Relaxed surfaces of Cu13Li3 (Im-3m)

Miller indices refer to the conventional cell with roughly a = 7.2 Å. A slab's termination, or an adsorbate's site, needn't be the most stable one. Unless it was free, the lattice is the bulk crystal's, which may come from another functional.

A (111) slab (65 Cu and 15 Li atoms), relaxed in r2SCAN:
80
Lattice="10.1338 0 0 5.0669 8.7762 0 0 0 22.4241" pbc="T T F"
Li 10.134 2.916 6.471
Li 7.593 7.318 6.471
Li 12.675 7.318 6.471
Cu 3.816 0.766 7.133
Cu 6.318 0.766 7.133
Cu 2.572 2.922 7.133
Cu 5.067 2.925 7.143
Cu 7.562 2.922 7.133
Cu 3.822 5.088 7.133
Cu 6.311 5.088 7.133
Cu 1.285 0.742 7.188
Cu 8.848 0.742 7.188
Cu 8.873 5.123 7.152
Cu 11.395 5.123 7.152
Cu 5.067 7.292 7.188
Cu 10.134 7.307 7.152
Cu 8.887 3.643 9.114
Cu 11.381 3.643 9.114
Cu 7.598 5.875 9.114
Cu 12.67 5.875 9.114
Cu 8.845 8.035 9.114
Cu 11.423 8.035 9.114
Li 2.549 1.472 9.177
Cu 5.067 1.469 9.193
Li 7.585 1.472 9.177
Cu 10.134 1.477 9.16
Cu 3.806 3.653 9.193
Cu 6.328 3.653 9.193
Li 5.067 5.833 9.177
Cu 10.134 5.851 9.154
Cu 6.346 8.038 9.16
Cu 13.922 8.038 9.16
Cu 0 0 11.212
Cu 2.533 0 11.212
Li 5.067 0 11.212
Cu 7.6 0 11.212
Cu 1.267 2.194 11.212
Cu 8.867 2.194 11.212
Li 2.533 4.388 11.212
Li 7.6 4.388 11.212
Cu 10.134 4.388 11.171
Cu 3.8 6.582 11.212
Cu 6.334 6.582 11.212
Cu 8.867 6.582 11.171
Cu 11.401 6.582 11.171
Cu 3.8 2.194 11.253
Cu 6.334 2.194 11.253
Cu 5.067 4.389 11.253
Li 10.134 2.944 13.247
Cu 8.873 5.123 13.231
Cu 11.395 5.123 13.231
Li 7.616 7.304 13.247
Cu 10.134 7.307 13.231
Li 12.652 7.304 13.247
Cu 1.279 0.739 13.264
Cu 3.778 0.741 13.311
Cu 6.356 0.741 13.311
Cu 8.855 0.739 13.264
Cu 2.531 2.901 13.311
Cu 5.067 2.925 13.27
Cu 7.603 2.901 13.311
Cu 3.82 5.134 13.311
Cu 6.314 5.134 13.311
Cu 5.067 7.299 13.264
Cu 10.134 1.484 15.236
Cu 6.352 8.034 15.236
Cu 13.915 8.034 15.236
Cu 5.067 1.469 15.272
Cu 3.806 3.654 15.272
Cu 6.328 3.654 15.272
Cu 8.889 3.688 15.291
Cu 11.378 3.688 15.291
Cu 7.639 5.854 15.291
Cu 10.134 5.851 15.281
Cu 12.629 5.854 15.291
Cu 8.883 8.01 15.291
Cu 11.385 8.01 15.291
Li 2.526 1.458 15.953
Li 7.608 1.458 15.953
Li 5.067 5.86 15.953

A (100) slab (39 Cu and 9 Li atoms), relaxed in r2SCAN with the first 16 atoms held:
48
Lattice="7.1657 0 0 0 7.1657 0 0 0 23.1014" pbc="T T F"
Cu 0 0 10.653
Li 3.583 0 10.653
Cu 1.787 1.787 10.653
Cu 5.379 1.787 10.653
Li 0 3.583 10.653
Li 3.583 3.583 10.653
Cu 1.787 5.379 10.653
Cu 5.379 5.379 10.653
Cu 1.787 0 12.44
Cu 5.379 0 12.44
Cu 0 1.787 12.44
Cu 3.583 1.796 12.449
Cu 1.796 3.583 12.449
Cu 5.37 3.583 12.449
Cu 0 5.379 12.44
Cu 3.583 5.37 12.449
Li 3.583 0 6.646
Li 0 3.583 6.646
Li 0 0 6.677
Cu 3.583 3.583 7.134
Cu 1.847 1.847 7.222
Cu 5.319 1.847 7.222
Cu 1.847 5.319 7.222
Cu 5.319 5.319 7.222
Cu 1.773 0 8.81
Cu 5.393 0 8.81
Cu 0 1.773 8.81
Cu 0 5.393 8.81
Cu 3.583 1.761 8.887
Cu 1.761 3.583 8.887
Cu 5.405 3.583 8.887
Cu 3.583 5.405 8.887
Li 0 0 14.248
Li 3.583 0 14.232
Li 0 3.583 14.232
Cu 3.583 3.583 14.247
Cu 1.795 1.795 14.258
Cu 5.371 1.795 14.258
Cu 1.795 5.371 14.258
Cu 5.371 5.371 14.258
Cu 1.801 0 15.992
Cu 5.365 0 15.992
Cu 0 1.801 15.992
Cu 3.583 1.787 15.98
Cu 1.787 3.583 15.98
Cu 5.379 3.583 15.98
Cu 0 5.365 15.992
Cu 3.583 5.379 15.98

A (110) slab (39 Cu and 9 Li atoms), relaxed in r2SCAN with the first 16 atoms held:
48
Lattice="6.2057 0 0 -2.0686 5.8508 0 0 0 28.077" pbc="T T F"
Cu 2.064 0.73 12.137
Cu 0 2.189 12.137
Cu 4.137 3.662 12.137
Cu 2.073 5.121 12.137
Cu 0 0 13.401
Cu 4.142 1.459 13.401
Li 2.069 2.925 13.401
Cu -0.005 4.392 13.401
Cu 2.064 0.73 14.664
Cu 0 2.189 14.664
Cu 4.137 3.662 14.664
Cu 2.073 5.121 14.664
Cu 0 0 15.928
Li 4.137 1.463 15.934
Cu 2.069 2.925 15.94
Li 0 4.388 15.934
Cu 2.107 0.763 7.145
Cu 0.018 2.241 7.145
Cu 4.12 3.61 7.145
Cu 2.031 5.087 7.145
Li 0 0 8.241
Cu 4.15 1.454 8.286
Cu 2.069 2.925 8.295
Cu -0.013 4.397 8.286
Cu 2.067 0.744 9.602
Cu 0.012 2.196 9.602
Cu 4.125 3.655 9.602
Cu 2.071 5.107 9.602
Cu 0 0 10.867
Li 4.137 1.463 10.85
Cu 2.069 2.925 10.859
Li 0 4.388 10.85
Cu 2.076 0.734 17.204
Cu 0 2.202 17.204
Cu 4.137 3.649 17.204
Cu 2.061 5.117 17.204
Li 0 0 18.399
Cu 2.069 2.925 18.411
Cu 4.141 1.46 18.533
Cu -0.003 4.391 18.533
Cu 2.09 0.738 19.746
Cu -0.001 2.216 19.746
Cu 4.138 3.635 19.746
Cu 2.047 5.113 19.746
Cu 0 0 20.736
Cu 2.069 2.925 20.804
Li 4.154 1.451 21.308
Li -0.017 4.4 21.308

A (211) slab (52 Cu and 12 Li atoms), relaxed in r2SCAN with the first 24 atoms held:
64
Lattice="6.2057 0 0 0 10.1338 0 0 0 25.1189" pbc="T T F"
Cu 2.073 1.264 10.732
Cu 2.069 3.803 10.725
Cu 2.069 6.331 10.725
Cu 2.073 8.87 10.732
Cu 4.137 0 11.462
Cu 4.137 2.527 11.462
Li 4.137 5.067 11.462
Cu 4.137 7.606 11.462
Cu 6.201 1.264 12.191
Cu 0 3.803 12.198
Cu 0 6.331 12.198
Cu 6.201 8.87 12.191
Cu 2.073 0 12.921
Li 2.069 2.533 12.924
Cu 2.064 5.067 12.928
Li 2.069 7.6 12.924
Cu 4.137 1.264 13.65
Cu 4.142 3.803 13.657
Cu 4.142 6.331 13.657
Cu 4.137 8.87 13.65
Li 0 0 14.387
Cu 0 2.539 14.387
Cu 0 5.067 14.387
Cu 0 7.594 14.387
Li 3.978 2.537 6.773
Li 3.978 7.597 6.773
Cu 4.392 0 7.266
Cu 4.244 5.067 7.285
Cu 0.032 3.81 7.847
Cu 0.032 6.324 7.847
Cu 6.199 1.373 7.905
Cu 6.199 8.761 7.905
Li 2.062 0 8.213
Cu 2.084 5.067 8.475
Cu 2.04 2.572 8.567
Cu 2.04 7.562 8.567
Cu 4.078 1.282 9.265
Cu 4.112 3.762 9.264
Cu 4.112 6.372 9.264
Cu 4.078 8.851 9.265
Cu 0.007 0 10.002
Li 6.191 2.546 10.027
Cu 0.019 5.067 10.013
Li 6.191 7.588 10.027
Cu 2.062 1.261 15.105
Cu 2.062 8.873 15.105
Cu 2.065 3.827 15.151
Cu 2.065 6.306 15.151
Cu 4.175 0 15.825
Li 4.153 2.522 15.813
Cu 4.147 5.067 15.839
Li 4.153 7.612 15.813
Cu 0.041 1.265 16.639
Cu 0.037 3.799 16.567
Cu 0.037 6.335 16.567
Cu 0.041 8.869 16.639
Cu 2.101 0 17.271
Cu 2.093 2.511 17.271
Cu 2.093 7.623 17.271
Cu 4.121 1.276 17.9
Cu 4.166 3.766 17.873
Li 1.875 5.067 17.934
Cu 4.166 6.368 17.873
Cu 4.121 8.858 17.9
